Relaxed surfaces of Pt2InSb (P-6m2)

Miller indices refer to the conventional cell with roughly a = 4.2 Å, c = 5.5 Å. A slab's termination, or an adsorbate's site, needn't be the most stable one. Unless it was free, the lattice is the bulk crystal's, which may come from another functional.

A (0001) slab with Pt2Sb3 beyond the crystal's formula (InPt4Sb4), relaxed in r2SCAN:
9
Lattice="4.1464 0 0 -2.0732 3.5909 0 0 0 25.3011" pbc="T T F"
Sb 0 2.394 7.167
Pt 0 0 8.487
Sb 2.073 1.197 9.855
Pt 0 0 11.277
In 0 2.394 12.651
Pt 0 0 14.024
Sb 2.073 1.197 15.446
Pt 0 0 16.814
Sb 0 2.394 18.134

A (0001) slab with Sb2 beyond the crystal's formula (In4Pt8Sb6), relaxed in r2SCAN:
18
Lattice="4.1464 0 0 0 7.1818 0 0 0 25.3011" pbc="T T F"
Sb 2.073 5.993 7.08
In 0 2.397 7.483
Pt 2.073 3.74 8.505
Pt 0 7.069 8.463
Sb 2.073 1.163 9.876
Sb 0 4.81 9.986
Pt 0 0.011 11.278
Pt 2.073 3.553 11.269
In 0 2.383 12.651
In 2.073 5.971 12.651
Pt 0 0.011 14.023
Pt 2.073 3.553 14.032
Sb 0 4.81 15.315
Sb 2.073 1.163 15.425
Pt 2.073 3.74 16.796
Pt 0 7.069 16.838
In 0 2.397 17.818
Sb 2.073 5.993 18.221
